Computed properties of Zr4VN4 (I4/m)

The starting structure is a guess, made by putting other elements into a known structure and scaling its cell.

Method
VASP relaxed the cell in r2SCAN, with PBE PAW potentials (N, V_sv, Zr_sv), a 520 eV cutoff, Gaussian smearing of 0.1 eV. A copy was also relaxed with PBEsol (Quantum ESPRESSO) and the machine-learned potential PET-OMat-S.

Computing times, on virtual CPUs of a shared Intel Xeon server
Method | k-points | One run
r2SCAN (VASP) | 7×7×7 | not given
r2SCAN (GPAW) | 7×7×7 | 6.5 min on 8 CPUs
PBEsol (Quantum ESPRESSO) | 7×7×7 | not given
MS-PBEl (VASP) | 7×7×7 | not given
r2SCAN+rVV10 (VASP) | 7×7×7 | not given
PET-OMat-S | n/a | under 1 s on 1 CPU
PBEsol+DMFT (w2dynamics) | 8×8×8 | not given
One run is the wall time to compute the 9-atom cell from scratch, at fixed geometry with those k-points, plus any analysis of its bands, orbitals and charges, which differs between methods. DMFT's k-points and times are for primitive cells, which can have fewer atoms, and one run covers its bands and all the iterations of its loop.

The density of states is a broadened average over interpolated bands, and can be 20% or more from the value at the Fermi level itself.

Structure
The crystal is tetragonal (I4/m). Its primitive cell in extended XYZ format, in Å:
9
Lattice="-3.5067 3.5067 2.3038 3.5067 -3.5067 2.3038 3.5067 3.5067 -2.3038" pbc="T T T"
N 4.964 0.676 0
N -1.458 2.83 2.304
N 0.676 2.049 0
N 2.83 1.458 2.304
V 0 0 0
Zr 2.783 1.388 0
Zr 0.724 2.119 2.304
Zr 1.388 4.231 0
Zr 2.119 -0.724 2.304

Properties
Property | Method and value
Formation energy (eV/atom) | r2SCAN gives −1.664, PBEsol gives −1.663, PET-OMat-S gives −1.500
Volume per atom (Å³) | r2SCAN gives 12.59, PBEsol gives 12.29, PET-OMat-S gives 12.74
Bulk modulus (GPa) | PET-OMat-S gives 174
Density of states at E_F (states/eV per atom) | r2SCAN gives 0.37, PBEsol gives 0.40

It has no band gap in r2SCAN, and the states at the Fermi level are mainly V d and Zr d. Dynamical mean-field theory (PBEsol+DMFT in w2dynamics; U = 5.8 eV and J = 0.64 eV on V d; a static U of 6 eV on N p) describes the paramagnet at 600 K. Such results depend on U and J, and some true Mott insulators stay metals. The paramagnet is a Fermi liquid. It has a mass enhancement of 1.5 and unscreened d moments of up to 0.7 μB.

Stability
At 0 K, PET-OMat-S finds no imaginary vibration in a supercell of 72 atoms.